Relaxed surfaces of Hf2Sr2S7 (C2/m)

Miller indices refer to the conventional cell with roughly a = 16.7 Å, b = 3.7 Å, c = 8.2 Å, beta = 106.0°. A slab's termination, or an adsorbate's site, needn't be the most stable one. Unless it was free, the lattice is the bulk crystal's, which may come from another functional.

A (10-1) slab (6 Hf, 21 S and 6 Sr atoms), relaxed in r2SCAN+rVV10:
33
Lattice="3.7253 0 0 0 16.5252 0 0 0 28.3176" pbc="T T F"
S 0 5.057 7.944
S 1.863 15.595 8.831
S 0 10.4 9.317
Hf 1.863 5.04 9.515
Sr 0 13.332 9.819
S 1.863 7.259 10.388
Sr 0 0.798 10.644
Hf 1.863 9.625 10.807
S 0 3.695 10.927
S 1.863 15.192 10.921
S 1.863 12.109 11.855
S 0 9.468 12.667
S 1.863 0.99 13.147
S 0 6.266 13.134
Sr 1.863 4.054 13.582
Hf 0 11.893 13.627
S 0 14.289 14.159
Hf 0 0.16 14.691
Sr 1.863 7.998 14.735
S 0 5.787 15.184
S 1.863 11.063 15.171
S 0 2.585 15.65
S 1.863 16.469 16.462
S 0 8.358 17.39
S 1.863 13.386 17.397
Hf 1.863 2.428 17.511
Sr 0 11.255 17.673
S 1.863 4.794 17.929
Sr 0 15.246 18.499
Hf 1.863 7.013 18.803
S 0 1.653 19
S 1.863 12.983 19.486
S 0 6.996 20.374

A (20-1) slab (8 Hf, 28 S and 8 Sr atoms), relaxed in r2SCAN+rVV10 with the first 14 atoms held:
44
Lattice="7.4506 0 0 1.8626 10.2185 0 0 0 28.5066" pbc="T T F"
Sr 1.863 3.919 12.171
Sr 5.588 3.919 12.171
Hf 3.725 7.963 12.736
Hf 7.451 7.963 12.736
S 1.863 6.525 13.74
S 5.588 6.525 13.74
S 3.725 9.903 14.253
S 7.451 9.903 14.253
S 3.725 3.063 14.767
S 7.451 3.063 14.767
Hf 1.863 1.626 15.771
Hf 5.588 1.626 15.771
Sr 3.725 5.669 16.336
Sr 7.451 5.669 16.336
S 5.333 5.004 7.893
S 7.486 8.14 8.177
S 3.651 8.219 8.208
S 7.516 2.407 8.813
Hf 5.543 6.799 9.188
Hf 1.854 7.285 9.52
Sr 5.533 0.548 9.623
Sr 1.978 0.542 9.71
S 3.797 2.84 9.859
S 7.458 2.188 10.909
S 3.656 6.04 10.913
S 7.5 5.973 10.851
S 5.599 8.798 11.245
S 1.849 9.025 11.267
S 3.73 1.773 11.709
S 5.583 7.815 16.797
S 7.465 0.564 17.24
S 3.714 0.79 17.262
S 5.658 3.548 17.593
S 1.855 7.4 17.598
S 1.814 3.616 17.656
S 5.516 6.749 18.647
Sr 7.335 9.046 18.797
Sr 3.78 9.041 18.883
Hf 7.46 2.304 18.987
Hf 3.77 2.789 19.318
S 1.797 7.182 19.693
S 1.827 1.448 20.33
S 5.662 1.37 20.299
S 3.981 4.584 20.614
